Relaxed structures from a DFT study of Ge at the coincidence interface of Cu(111) with N-terminated TiN(111)

They can include metastable forms and reference structures, such as a clean host or a free molecule. Learned potentials proposed many of the starting structures, and made any amorphous part.

A periodic cell (Cu83GeN36Ti27), relaxed in r2SCAN with the first 30 atoms held:
147
Lattice="7.5849 4.3791 0 -7.5849 4.3791 0 0 0 22.9093" pbc="T T T"
Ti -0.851 1.461 18.439
Ti -3.37 2.925 18.439
Ti 1.687 2.925 18.439
Ti -5.907 4.39 18.439
Ti -0.851 4.391 18.439
Ti 4.206 4.391 18.439
Ti -3.379 5.839 18.439
Ti 1.677 5.84 18.439
Ti -0.841 7.304 18.439
N -5.062 2.926 19.383
N -0.005 2.925 19.383
N 5.052 2.926 19.383
N -0.005 0.006 19.515
N -2.533 1.466 19.525
N 2.523 1.466 19.525
N -2.533 4.385 19.515
N 2.523 4.385 19.515
N -0.005 5.845 19.525
Cu -1.255 0.756 21.129
Cu -2.557 2.927 21.129
Cu 2.499 2.927 21.129
Cu -6.315 5.093 21.129
Cu -3.784 5.135 21.129
Cu -1.259 5.093 21.129
Cu 1.273 5.135 21.129
Cu 3.798 5.093 21.129
Cu -0.029 7.306 21.129
Cu -5.062 2.926 21.278
Cu -0.005 2.925 21.278
Cu 5.052 2.926 21.278
Cu -0.003 0.003 0.269
Cu -1.281 2.193 0.314
Cu 1.267 2.183 0.312
Cu 3.776 2.193 0.313
Cu -5.055 4.394 0.315
Cu -2.532 4.383 0.269
Cu 0.003 4.394 0.311
Cu 2.524 4.383 0.267
Cu 5.059 4.395 0.314
Cu -1.263 6.561 0.314
Cu 1.247 6.572 0.313
Cu 3.795 6.561 0.314
Cu -2.528 1.464 2.379
Cu 0 1.46 2.361
Cu 2.527 1.464 2.376
Cu -6.324 3.654 2.365
Cu -3.788 3.654 2.361
Cu -1.266 3.657 2.361
Cu 1.268 3.655 2.358
Cu 3.789 3.657 2.362
Cu 6.325 3.655 2.361
Cu -2.531 5.839 2.365
Cu -0.001 5.842 2.375
Cu 2.527 5.838 2.362
Cu -1.258 0.734 4.426
Cu 1.267 0.732 4.426
Cu -5.051 2.923 4.425
Cu -2.524 2.925 4.426
Cu 0.005 2.924 4.423
Cu 2.531 2.923 4.423
Cu 5.061 2.926 4.425
Cu -3.792 5.113 4.425
Cu -1.264 5.113 4.426
Cu 1.267 5.113 4.425
Cu 3.797 5.114 4.428
Cu 0.001 7.3 4.424
Cu -3.786 2.19 6.492
Cu -1.274 2.186 6.485
Cu 1.268 2.174 6.482
Cu -5.052 4.384 6.492
Cu -2.53 4.38 6.479
Cu -0.008 4.389 6.482
Cu 2.541 4.387 6.469
Cu 5.064 4.385 6.491
Cu -3.783 6.564 6.482
Cu -1.258 6.567 6.493
Cu 1.263 6.582 6.483
Cu 0 8.756 6.477
Ge 1.28 3.647 8.548
Cu -1.25 8.023 8.55
Cu -0.021 1.424 8.551
Cu -3.782 3.649 8.551
Cu -6.324 3.664 8.55
Cu -1.297 3.66 8.552
Cu 3.81 3.662 8.551
Cu -5.045 5.824 8.601
Cu -2.531 5.828 8.551
Cu 2.532 5.846 8.553
Cu 5.054 5.837 8.599
Cu -0.005 5.853 8.602
Cu -5.054 2.922 10.502
Cu 0.008 2.924 10.503
Cu 5.06 2.925 10.502
Cu 6.313 5.095 10.648
Cu 1.26 0.739 10.669
Cu -2.499 2.917 10.65
Cu 2.568 2.91 10.671
Cu -3.8 5.085 10.65
Cu -1.283 5.14 10.666
Cu 1.252 5.107 10.674
Cu 3.792 5.137 10.669
Cu 0.022 7.302 10.651
N -0.003 0.007 12.253
N -2.53 1.468 12.263
N 2.527 1.468 12.264
N -2.532 4.387 12.253
N 2.527 4.387 12.254
N -0.002 5.846 12.263
N -5.058 2.927 12.396
N -0.002 2.927 12.395
N 5.055 2.925 12.396
Ti 0.844 1.463 13.343
Ti -1.695 2.929 13.34
Ti 3.364 2.929 13.345
Ti -4.212 4.393 13.341
Ti 0.844 4.393 13.346
Ti 5.9 4.394 13.338
Ti -1.685 5.842 13.345
Ti 3.371 5.844 13.344
Ti 0.835 7.307 13.34
N -0.846 1.465 14.661
N -3.372 2.927 14.661
N 1.684 2.927 14.662
N -5.903 4.388 14.661
N -0.847 4.387 14.661
N 4.21 4.388 14.661
N -3.375 5.845 14.662
N 1.682 5.845 14.661
N -0.844 7.307 14.661
Ti -0.005 0.006 15.889
Ti -2.531 1.466 15.889
Ti 2.524 1.467 15.89
Ti -5.061 2.926 15.888
Ti -0.004 2.927 15.888
Ti 5.054 2.927 15.89
Ti -2.532 4.386 15.89
Ti 2.525 4.386 15.89
Ti -0.003 5.845 15.89
N 0.84 1.465 17.117
N -1.691 2.926 17.117
N 3.365 2.926 17.117
N -4.217 4.387 17.117
N 0.84 4.388 17.117
N 5.896 4.388 17.118
N -1.688 5.844 17.117
N 3.368 5.844 17.118
N 0.837 7.305 17.117

A periodic cell (Cu83GeN36Ti27), relaxed in r2SCAN with the first 30 atoms held:
147
Lattice="7.5849 4.3791 0 -7.5849 4.3791 0 0 0 22.9093" pbc="T T T"
Ti -0.851 1.461 18.439
Ti -3.37 2.925 18.439
Ti 1.687 2.925 18.439
Ti -5.907 4.39 18.439
Ti -0.851 4.391 18.439
Ti 4.206 4.391 18.439
Ti -3.379 5.839 18.439
Ti 1.677 5.84 18.439
Ti -0.841 7.304 18.439
N -5.062 2.926 19.383
N -0.005 2.925 19.383
N 5.052 2.926 19.383
N -0.005 0.006 19.515
N -2.533 1.466 19.525
N 2.523 1.466 19.525
N -2.533 4.385 19.515
N 2.523 4.385 19.515
N -0.005 5.845 19.525
Cu -1.255 0.756 21.129
Cu -2.557 2.927 21.129
Cu 2.499 2.927 21.129
Cu -6.315 5.093 21.129
Cu -3.784 5.135 21.129
Cu -1.259 5.093 21.129
Cu 1.273 5.135 21.129
Cu 3.798 5.093 21.129
Cu -0.029 7.306 21.129
Cu -5.062 2.926 21.278
Cu -0.005 2.925 21.278
Cu 5.052 2.926 21.278
Cu -0.006 0.005 0.269
Cu -1.283 2.196 0.314
Cu 1.264 2.184 0.312
Cu 3.774 2.195 0.311
Cu -5.056 4.396 0.312
Cu -2.534 4.384 0.268
Cu 0 4.395 0.313
Cu 2.522 4.385 0.268
Cu 5.058 4.396 0.313
Cu -1.264 6.564 0.314
Cu 1.246 6.574 0.314
Cu 3.791 6.563 0.314
Cu -2.532 1.467 2.373
Cu -0.005 1.463 2.361
Cu 2.524 1.467 2.371
Cu -6.327 3.66 2.362
Cu -3.793 3.657 2.362
Cu -1.272 3.66 2.363
Cu 1.264 3.657 2.362
Cu 3.786 3.658 2.361
Cu 6.322 3.658 2.364
Cu -2.534 5.842 2.362
Cu -0.004 5.846 2.373
Cu 2.523 5.841 2.364
Cu -1.267 0.74 4.424
Cu 1.262 0.739 4.423
Cu -5.059 2.925 4.425
Cu -2.532 2.927 4.423
Cu -0.005 2.93 4.425
Cu 2.527 2.928 4.422
Cu 5.058 2.93 4.425
Cu -3.794 5.118 4.423
Cu -1.265 5.119 4.424
Cu 1.261 5.116 4.424
Cu 3.792 5.118 4.423
Cu -0.001 7.305 4.424
Cu -3.793 2.193 6.491
Cu -1.275 2.196 6.491
Cu 1.252 2.201 6.476
Cu 3.796 2.204 6.475
Cu -5.058 4.378 6.476
Cu -2.523 4.381 6.469
Cu -0.001 4.392 6.492
Cu 2.525 4.398 6.469
Cu 5.055 4.392 6.491
Cu 7.571 4.381 6.469
Cu -1.264 6.572 6.492
Cu 1.254 6.575 6.492
Cu -1.27 3.667 8.547
Cu 6.326 3.652 8.548
Cu 2.515 5.84 8.547
Cu -2.533 1.466 8.596
Cu -0.032 1.455 8.55
Ge 2.522 1.466 8.602
Cu -3.773 3.639 8.551
Cu 1.267 3.671 8.552
Cu 3.791 3.686 8.551
Cu -2.525 5.833 8.553
Cu -0.005 5.846 8.599
Cu 1.243 8.034 8.552
Cu -0.016 2.933 10.506
Cu 5.062 2.931 10.507
Cu 2.522 7.292 10.506
Cu -2.512 2.92 10.65
Cu 6.299 5.098 10.65
Cu 1.233 0.753 10.671
Cu 2.55 2.937 10.671
Cu -3.804 5.087 10.67
Cu -1.279 5.138 10.652
Cu 1.241 5.097 10.652
Cu 3.779 5.137 10.65
Cu 0.017 7.298 10.652
N -0.003 0.006 12.254
N -2.531 1.466 12.259
N 2.525 1.465 12.262
N -2.531 4.385 12.254
N 2.525 4.386 12.254
N -0.003 5.845 12.262
N -5.059 2.928 12.398
N -0.001 2.925 12.398
N 5.052 2.924 12.398
Ti 0.842 1.463 13.347
Ti -1.695 2.926 13.337
Ti 3.363 2.927 13.347
Ti -4.214 4.391 13.347
Ti 0.842 4.393 13.344
Ti 5.899 4.392 13.338
Ti -1.685 5.841 13.344
Ti 3.371 5.841 13.338
Ti 0.833 7.305 13.342
N -0.848 1.464 14.661
N -3.372 2.926 14.661
N 1.683 2.926 14.662
N -5.904 4.386 14.662
N -0.848 4.386 14.661
N 4.209 4.387 14.661
N -3.375 5.844 14.662
N 1.682 5.843 14.661
N -0.844 7.306 14.661
Ti -0.003 0.005 15.889
Ti -2.532 1.466 15.888
Ti 2.524 1.466 15.89
Ti -5.061 2.925 15.889
Ti -0.004 2.926 15.889
Ti 5.054 2.925 15.889
Ti -2.531 4.386 15.889
Ti 2.522 4.386 15.889
Ti -0.004 5.845 15.89
N 0.84 1.464 17.117
N -1.692 2.925 17.117
N 3.365 2.926 17.117
N -4.217 4.387 17.117
N 0.84 4.387 17.118
N 5.896 4.387 17.117
N -1.689 5.844 17.118
N 3.368 5.843 17.117
N 0.836 7.305 17.118

A periodic cell (Cu83GeN36Ti27), relaxed in r2SCAN with the first 30 atoms held:
147
Lattice="7.5849 4.3791 0 -7.5849 4.3791 0 0 0 22.9093" pbc="T T T"
Ti -0.851 1.461 18.439
Ti -3.37 2.925 18.439
Ti 1.687 2.925 18.439
Ti -5.907 4.39 18.439
Ti -0.851 4.391 18.439
Ti 4.206 4.391 18.439
Ti -3.379 5.839 18.439
Ti 1.677 5.84 18.439
Ti -0.841 7.304 18.439
N -5.062 2.926 19.383
N -0.005 2.925 19.383
N 5.052 2.926 19.383
N -0.005 0.006 19.515
N -2.533 1.466 19.525
N 2.523 1.466 19.525
N -2.533 4.385 19.515
N 2.523 4.385 19.515
N -0.005 5.845 19.525
Cu -1.255 0.756 21.129
Cu -2.557 2.927 21.129
Cu 2.499 2.927 21.129
Cu -6.315 5.093 21.129
Cu -3.784 5.135 21.129
Cu -1.259 5.093 21.129
Cu 1.273 5.135 21.129
Cu 3.798 5.093 21.129
Cu -0.029 7.306 21.129
Cu -5.062 2.926 21.278
Cu -0.005 2.925 21.278
Cu 5.052 2.926 21.278
Cu -0.005 0.007 0.268
Cu -1.281 2.195 0.312
Cu 1.266 2.185 0.312
Cu 3.776 2.195 0.314
Cu -5.053 4.396 0.314
Cu -2.532 4.385 0.268
Cu 0.001 4.397 0.312
Cu 2.523 4.385 0.267
Cu 5.058 4.397 0.314
Cu -1.262 6.565 0.314
Cu 1.247 6.575 0.314
Cu 3.793 6.564 0.314
Cu -2.531 1.468 2.376
Cu -0.004 1.463 2.36
Cu 2.525 1.467 2.376
Cu -6.327 3.66 2.364
Cu -3.79 3.658 2.364
Cu -1.27 3.66 2.36
Cu 1.265 3.658 2.359
Cu 3.786 3.659 2.363
Cu 6.322 3.658 2.364
Cu -2.532 5.842 2.364
Cu -0.003 5.846 2.376
Cu 2.523 5.841 2.363
Cu -1.261 0.743 4.425
Cu 1.262 0.743 4.427
Cu -5.057 2.929 4.422
Cu -2.524 2.929 4.427
Cu 0 2.929 4.42
Cu 2.524 2.929 4.425
Cu 5.056 2.929 4.424
Cu -3.794 5.119 4.425
Cu -1.263 5.114 4.425
Cu 1.262 5.115 4.426
Cu 3.793 5.119 4.424
Cu -0.001 7.306 4.425
Cu 0 0 6.474
Cu -3.789 2.201 6.485
Cu -1.263 2.201 6.499
Cu 1.262 2.2 6.498
Cu 3.784 2.204 6.483
Cu -5.06 4.391 6.484
Cu -2.537 4.392 6.474
Cu 0.001 4.387 6.498
Cu 2.536 4.393 6.473
Cu 5.066 4.393 6.483
Cu -1.265 6.569 6.483
Cu 1.262 6.574 6.484
Cu -0.005 1.426 8.53
Cu -6.32 3.66 8.544
Cu -3.789 3.66 8.545
Cu -1.298 3.689 8.529
Cu 1.307 3.676 8.529
Cu 3.803 3.678 8.538
Cu -2.548 5.85 8.538
Cu 2.529 5.848 8.545
Cu -1.252 8.021 8.538
Cu -5.041 5.837 8.574
Cu 5.041 5.842 8.574
Cu 0.004 5.867 8.574
Cu -5.056 2.929 10.499
Ge 0.001 2.93 10.481
Cu 5.057 2.929 10.495
Cu 1.261 0.759 10.641
Cu -2.509 2.924 10.641
Cu 2.572 2.927 10.618
Cu 1.251 5.106 10.642
Cu 6.299 5.082 10.619
Cu -1.282 5.158 10.619
Cu -3.804 5.096 10.651
Cu 3.782 5.141 10.651
Cu 0.026 7.309 10.651
N 0 0.011 12.257
N -2.526 1.473 12.26
N 2.518 1.468 12.261
N -2.528 4.382 12.257
N 2.521 4.385 12.257
N 0 5.838 12.26
N -5.06 2.926 12.395
N -0.002 2.927 12.377
N 5.054 2.926 12.393
Ti 3.358 2.928 13.326
Ti -4.214 4.392 13.336
Ti 5.902 4.396 13.327
Ti -1.684 5.837 13.326
Ti 3.371 5.843 13.336
Ti 0.834 7.306 13.337
Ti 0.852 1.445 13.38
Ti -1.713 2.928 13.38
Ti 0.853 4.409 13.38
N -0.847 1.464 14.659
N -3.378 2.927 14.662
N 1.685 2.926 14.661
N -5.901 4.383 14.662
N -0.847 4.388 14.66
N 4.209 4.388 14.661
N -3.376 5.844 14.661
N 1.684 5.849 14.662
N -0.844 7.305 14.661
Ti -0.007 0.01 15.89
Ti -2.527 1.465 15.889
Ti 2.523 1.47 15.89
Ti -5.06 2.926 15.879
Ti -0.004 2.926 15.894
Ti 5.054 2.926 15.886
Ti -2.527 4.387 15.89
Ti 2.524 4.382 15.89
Ti -0.007 5.842 15.89
N 0.84 1.464 17.118
N -1.692 2.926 17.118
N 3.367 2.926 17.117
N -4.216 4.388 17.116
N 0.84 4.388 17.118
N 5.895 4.386 17.118
N -1.689 5.846 17.118
N 3.368 5.844 17.116
N 0.836 7.305 17.116

A periodic cell (Cu83GeN36Ti27), relaxed in r2SCAN with the first 30 atoms held:
147
Lattice="7.5849 4.3791 0 -7.5849 4.3791 0 0 0 22.9093" pbc="T T T"
Ti -0.851 1.461 18.439
Ti -3.37 2.925 18.439
Ti 1.687 2.925 18.439
Ti -5.907 4.39 18.439
Ti -0.851 4.391 18.439
Ti 4.206 4.391 18.439
Ti -3.379 5.839 18.439
Ti 1.677 5.84 18.439
Ti -0.841 7.304 18.439
N -5.062 2.926 19.383
N -0.005 2.925 19.383
N 5.052 2.926 19.383
N -0.005 0.006 19.515
N -2.533 1.466 19.525
N 2.523 1.466 19.525
N -2.533 4.385 19.515
N 2.523 4.385 19.515
N -0.005 5.845 19.525
Cu -1.255 0.756 21.129
Cu -2.557 2.927 21.129
Cu 2.499 2.927 21.129
Cu -6.315 5.093 21.129
Cu -3.784 5.135 21.129
Cu -1.259 5.093 21.129
Cu 1.273 5.135 21.129
Cu 3.798 5.093 21.129
Cu -0.029 7.306 21.129
Cu -5.062 2.926 21.278
Cu -0.005 2.925 21.278
Cu 5.052 2.926 21.278
Cu -0.004 0.004 0.268
Cu -1.28 2.192 0.313
Cu 1.268 2.183 0.312
Cu 3.776 2.194 0.312
Cu -5.053 4.394 0.313
Cu -2.531 4.383 0.268
Cu 0.004 4.394 0.311
Cu 2.526 4.382 0.266
Cu 5.06 4.395 0.311
Cu -1.26 6.56 0.313
Cu 1.249 6.573 0.314
Cu 3.795 6.562 0.312
Cu -2.529 1.461 2.374
Cu -0.001 1.458 2.361
Cu 2.529 1.462 2.373
Cu -6.324 3.655 2.362
Cu -3.789 3.653 2.362
Cu -1.266 3.655 2.36
Cu 1.269 3.654 2.36
Cu 3.79 3.654 2.36
Cu 6.323 3.652 2.36
Cu -2.53 5.837 2.36
Cu 0.001 5.839 2.374
Cu 2.527 5.836 2.358
Cu -1.259 0.732 4.42
Cu 1.27 0.733 4.424
Cu -5.053 2.917 4.418
Cu -2.523 2.921 4.42
Cu 0.008 2.922 4.423
Cu 2.534 2.921 4.42
Cu 5.059 2.921 4.425
Cu -3.789 5.113 4.425
Cu -1.262 5.111 4.42
Cu 1.271 5.109 4.427
Cu 3.796 5.109 4.425
Cu 0.003 7.299 4.419
Cu -3.783 2.186 6.48
Cu -1.258 2.193 6.481
Cu 1.277 2.188 6.491
Cu 3.794 2.191 6.493
Cu -7.576 4.378 6.468
Cu -5.048 4.373 6.474
Cu -2.523 4.377 6.47
Cu 0 4.387 6.478
Cu 2.537 4.375 6.48
Cu 5.073 4.386 6.482
Cu -1.256 6.568 6.484
Cu 1.263 6.57 6.484
Cu -0.005 1.445 8.531
Cu -3.767 3.638 8.534
Cu -6.319 3.66 8.537
Cu -1.259 3.664 8.542
Cu 1.269 3.665 8.517
Cu 3.814 3.676 8.527
Cu -2.515 5.822 8.531
Cu 2.528 5.842 8.531
Cu -1.238 8.027 8.541
Cu -2.508 1.47 8.572
Cu -5.044 5.808 8.562
Cu 0.005 5.847 8.583
Cu -5.054 2.927 10.488
Cu 0.048 2.929 10.491
Cu 5.034 2.928 10.496
Cu -2.457 2.926 10.637
Cu -3.77 5.041 10.616
Cu -6.338 5.097 10.633
Cu -1.263 5.142 10.639
Cu 1.238 5.143 10.634
Cu 6.323 5.098 10.635
Cu 3.822 5.199 10.616
Cu 0 7.306 10.639
Ge 2.569 2.939 10.672
N 2.527 1.513 12.243
N 2.525 4.341 12.235
N -2.534 4.387 12.243
N -0.003 0.008 12.254
N -2.535 1.464 12.251
N -0.002 5.843 12.264
N -5.057 2.928 12.387
N 0.004 2.926 12.395
N 5.037 2.925 12.408
Ti -1.694 2.927 13.335
Ti -4.213 4.392 13.34
Ti 5.898 4.389 13.324
Ti -1.687 5.844 13.327
Ti 3.372 5.844 13.338
Ti 0.836 7.307 13.329
Ti 0.834 1.464 13.357
Ti 0.833 4.391 13.361
Ti 3.382 2.927 13.46
N -3.374 2.926 14.647
N -0.852 1.466 14.658
N 1.672 2.926 14.677
N -5.903 4.388 14.655
N -0.852 4.386 14.658
N 4.214 4.396 14.667
N -3.371 5.836 14.668
N 1.683 5.844 14.655
N -0.844 7.306 14.66
Ti 0 0.007 15.884
Ti 2.519 1.465 15.901
Ti -5.066 2.926 15.88
Ti 0.001 2.926 15.89
Ti 5.054 2.926 15.897
Ti -2.537 4.392 15.881
Ti 2.519 4.388 15.9
Ti 0 5.845 15.886
Ti 5.047 5.84 15.88
N 0.836 1.463 17.12
N -1.694 2.926 17.112
N 3.365 2.926 17.12
N -4.217 4.385 17.117
N 0.837 4.389 17.12
N 5.897 4.39 17.118
N -1.688 5.842 17.118
N 3.368 5.846 17.117
N 0.835 7.305 17.116

A slab (Cu84GeN36Ti27), relaxed in r2SCAN with the first 30 atoms held:
148
Lattice="7.5849 4.3791 0 -7.5849 4.3791 0 0 0 34.14" pbc="T T F"
Ti -0.851 1.46 12.562
Ti -3.37 2.925 12.562
Ti 1.687 2.925 12.562
Ti -5.908 4.39 12.562
Ti -0.851 4.39 12.562
Ti 4.206 4.39 12.562
Ti -3.38 5.839 12.562
Ti 1.677 5.839 12.562
Ti -0.842 7.304 12.562
N -5.062 2.925 13.506
N -0.005 2.925 13.506
N 5.052 2.925 13.506
N -0.005 0.006 13.638
N -2.534 1.465 13.649
N 2.523 1.465 13.649
N -2.534 4.385 13.638
N 2.523 4.385 13.638
N -0.005 5.844 13.649
Cu -1.256 0.756 15.253
Cu -2.558 2.927 15.253
Cu 2.499 2.927 15.253
Cu -6.316 5.093 15.253
Cu -3.784 5.134 15.253
Cu -1.259 5.093 15.253
Cu 1.273 5.135 15.253
Cu 3.798 5.093 15.253
Cu -0.029 7.306 15.253
Cu -5.062 2.925 15.401
Cu -0.005 2.925 15.401
Cu 5.052 2.925 15.401
Ge 1.681 2.925 5.168
N 2.48 1.54 6.439
N 0.082 2.925 6.439
N 2.48 4.31 6.439
N 0.006 0.024 6.527
N -2.535 1.468 6.475
N -5.058 2.925 6.476
N 5.03 2.925 6.528
N -2.535 4.382 6.475
N 0.006 5.825 6.527
Ti -1.689 2.925 7.286
Ti -4.219 4.386 7.286
Ti 5.894 4.385 7.34
Ti -1.691 5.843 7.34
Ti 3.365 5.843 7.286
Ti 0.839 7.304 7.34
Ti 0.814 1.423 7.457
Ti 3.414 2.924 7.457
Ti 0.814 4.426 7.457
N -0.849 1.473 8.806
N -3.375 2.925 8.768
N -5.897 4.389 8.807
N -0.849 4.377 8.807
N 4.201 4.391 8.807
N -3.384 5.838 8.806
N 1.688 5.84 8.807
N -0.847 7.304 8.825
N 1.682 2.925 8.854
Ti -2.533 1.464 9.988
Ti 2.524 1.464 10.027
Ti -5.062 2.924 9.989
Ti -0.005 2.924 10.027
Ti 5.062 2.924 10.018
Ti -2.533 4.384 9.987
Ti 2.524 4.385 10.027
Ti 7.575 4.375 10.018
Ti -0.009 5.853 10.019
N 0.837 1.462 11.243
N -1.695 2.924 11.232
N 3.369 2.924 11.243
N -4.216 4.379 11.232
N 0.836 4.386 11.243
N 5.892 4.387 11.238
N -1.692 5.841 11.239
N 3.37 5.849 11.232
N 0.842 7.303 11.238
Cu -0.005 0.004 17.307
Cu -2.533 4.383 17.307
Cu 2.523 4.383 17.307
Cu -1.282 2.194 17.353
Cu 1.265 2.182 17.354
Cu 3.775 2.194 17.353
Cu -5.054 4.394 17.353
Cu 0.002 4.394 17.354
Cu 5.059 4.394 17.354
Cu -1.264 6.561 17.353
Cu 1.247 6.573 17.353
Cu 3.793 6.561 17.353
Cu -0.007 1.457 19.408
Cu 2.522 1.461 19.423
Cu -6.33 3.654 19.408
Cu -3.793 3.652 19.408
Cu -1.273 3.654 19.408
Cu 1.263 3.652 19.408
Cu 3.784 3.654 19.408
Cu 6.32 3.652 19.408
Cu -2.535 5.836 19.408
Cu -0.006 5.841 19.423
Cu 2.521 5.835 19.408
Cu 5.051 5.841 19.422
Cu 1.259 0.73 21.48
Cu -2.532 2.921 21.479
Cu -0.004 2.92 21.471
Cu 2.524 2.921 21.479
Cu 5.053 2.92 21.471
Cu -3.796 5.109 21.479
Cu -1.269 5.109 21.48
Cu 1.261 5.109 21.479
Cu 3.787 5.109 21.48
Cu 6.317 5.109 21.479
Cu -0.004 7.3 21.479
Cu 2.524 7.299 21.471
Cu -1.268 2.189 23.542
Cu 1.259 2.189 23.542
Cu 3.789 2.189 23.542
Cu -5.061 4.378 23.542
Cu -2.533 4.378 23.544
Cu -0.005 4.378 23.542
Cu 2.523 4.378 23.544
Cu 5.052 4.378 23.542
Cu 7.58 4.378 23.544
Cu -1.269 6.568 23.542
Cu 1.26 6.568 23.542
Cu 3.787 6.568 23.542
Cu -0.002 1.459 25.602
Cu 2.526 1.459 25.601
Cu -3.795 3.649 25.602
Cu -1.266 3.649 25.602
Cu 1.262 3.649 25.602
Cu 3.79 3.649 25.602
Cu 6.318 3.648 25.602
Cu -2.531 5.838 25.602
Cu -0.002 5.838 25.601
Cu 2.526 5.838 25.602
Cu 5.055 5.838 25.601
Cu 1.262 8.028 25.602
Cu 1.26 0.727 27.643
Cu -2.532 2.917 27.643
Cu -0.004 2.917 27.643
Cu 2.524 2.917 27.643
Cu 5.053 2.917 27.643
Cu -3.797 5.107 27.643
Cu -1.268 5.107 27.643
Cu 1.26 5.107 27.643
Cu 3.788 5.106 27.643
Cu 6.317 5.106 27.643
Cu -0.004 7.296 27.643
Cu 2.525 7.296 27.643

A slab (Cu84GeN36Ti27), relaxed in r2SCAN with the first 30 atoms held:
148
Lattice="7.5849 4.3791 0 -7.5849 4.3791 0 0 0 34.14" pbc="T T F"
Ti -0.851 1.46 12.562
Ti -3.37 2.925 12.562
Ti 1.687 2.925 12.562
Ti -5.908 4.39 12.562
Ti -0.851 4.39 12.562
Ti 4.206 4.39 12.562
Ti -3.38 5.839 12.562
Ti 1.677 5.839 12.562
Ti -0.842 7.304 12.562
N -5.062 2.925 13.506
N -0.005 2.925 13.506
N 5.052 2.925 13.506
N -0.005 0.006 13.638
N -2.534 1.465 13.649
N 2.523 1.465 13.649
N -2.534 4.385 13.638
N 2.523 4.385 13.638
N -0.005 5.844 13.649
Cu -1.256 0.756 15.253
Cu -2.558 2.927 15.253
Cu 2.499 2.927 15.253
Cu -6.316 5.093 15.253
Cu -3.784 5.134 15.253
Cu -1.259 5.093 15.253
Cu 1.273 5.135 15.253
Cu 3.798 5.093 15.253
Cu -0.029 7.306 15.253
Cu -5.062 2.925 15.401
Cu -0.005 2.925 15.401
Cu 5.052 2.925 15.401
Ge -4.219 4.386 5.138
N 0.001 0.006 6.485
N -2.536 1.47 6.485
N -0.01 2.917 6.482
N 5.048 2.92 6.486
N -5.003 3.026 6.455
N -2.65 4.385 6.455
N 2.533 4.384 6.481
N -5.003 5.743 6.455
N -0.01 5.853 6.482
Ti 0.835 1.461 7.306
Ti -1.692 2.921 7.306
Ti 3.37 2.925 7.307
Ti 0.838 4.384 7.313
Ti 5.894 4.385 7.332
Ti -1.692 5.848 7.307
Ti 3.37 5.844 7.306
Ti 0.835 7.307 7.306
Ti -4.219 4.384 7.705
N -0.848 1.465 8.798
N -3.369 2.915 8.84
N 1.687 2.915 8.797
N -5.916 4.386 8.84
N -0.859 4.386 8.798
N 4.207 4.386 8.798
N -3.371 5.854 8.841
N 1.686 5.854 8.797
N -0.846 7.303 8.798
Ti 0.003 0.004 9.994
Ti -2.537 1.471 9.995
Ti 2.512 1.486 10.047
Ti -0.002 2.929 9.985
Ti 5.048 2.917 9.996
Ti -2.509 4.385 10.046
Ti 2.518 4.384 9.983
Ti -0.001 5.838 9.984
Ti 2.512 7.283 10.046
N 0.829 1.466 11.241
N -1.684 2.917 11.24
N 3.37 2.934 11.24
N -4.219 4.384 11.249
N 0.838 4.384 11.228
N 5.894 4.384 11.233
N 3.369 5.835 11.241
N -1.683 5.851 11.24
N 0.83 7.301 11.24
Cu -0.005 0.005 17.307
Cu -2.533 4.384 17.306
Cu 2.523 4.384 17.307
Cu -1.282 2.195 17.353
Cu 1.265 2.184 17.353
Cu 3.775 2.195 17.353
Cu -5.055 4.395 17.353
Cu 0.002 4.395 17.353
Cu 5.059 4.395 17.353
Cu -1.264 6.563 17.353
Cu 1.246 6.574 17.353
Cu 3.793 6.563 17.353
Cu -2.534 1.464 19.422
Cu -0.007 1.459 19.407
Cu 2.523 1.464 19.422
Cu -6.329 3.657 19.407
Cu -3.793 3.655 19.407
Cu -1.273 3.657 19.407
Cu 1.264 3.655 19.407
Cu 3.784 3.656 19.407
Cu 6.32 3.655 19.407
Cu -2.535 5.838 19.407
Cu -0.006 5.843 19.422
Cu 2.521 5.838 19.407
Cu -1.267 0.734 21.478
Cu 1.259 0.734 21.479
Cu -5.06 2.924 21.47
Cu -2.532 2.924 21.478
Cu -0.004 2.924 21.47
Cu 2.524 2.925 21.478
Cu 5.053 2.924 21.47
Cu -3.796 5.113 21.479
Cu -1.269 5.113 21.479
Cu 1.261 5.113 21.478
Cu 3.787 5.113 21.479
Cu -0.004 7.304 21.478
Cu -0.005 0.003 23.542
Cu -3.797 2.194 23.541
Cu -1.268 2.194 23.541
Cu 1.259 2.194 23.541
Cu 3.789 2.194 23.541
Cu -5.061 4.382 23.541
Cu -2.533 4.382 23.542
Cu -0.004 4.382 23.541
Cu 2.524 4.383 23.542
Cu 5.052 4.382 23.541
Cu -1.269 6.573 23.541
Cu 1.261 6.573 23.541
Cu -2.53 1.465 25.6
Cu -0.002 1.464 25.601
Cu 2.527 1.465 25.6
Cu -6.322 3.654 25.601
Cu -3.794 3.654 25.601
Cu -1.266 3.654 25.601
Cu 1.262 3.654 25.601
Cu 3.791 3.654 25.601
Cu 6.319 3.654 25.601
Cu -2.53 5.844 25.601
Cu -0.002 5.844 25.6
Cu 2.526 5.844 25.601
Cu -1.268 0.734 27.642
Cu 1.261 0.734 27.641
Cu -5.06 2.923 27.642
Cu -2.532 2.923 27.641
Cu -0.003 2.923 27.642
Cu 2.525 2.923 27.642
Cu 5.053 2.923 27.642
Cu -3.796 5.113 27.641
Cu -1.268 5.113 27.641
Cu 1.261 5.113 27.642
Cu 3.789 5.113 27.641
Cu -0.003 7.302 27.642
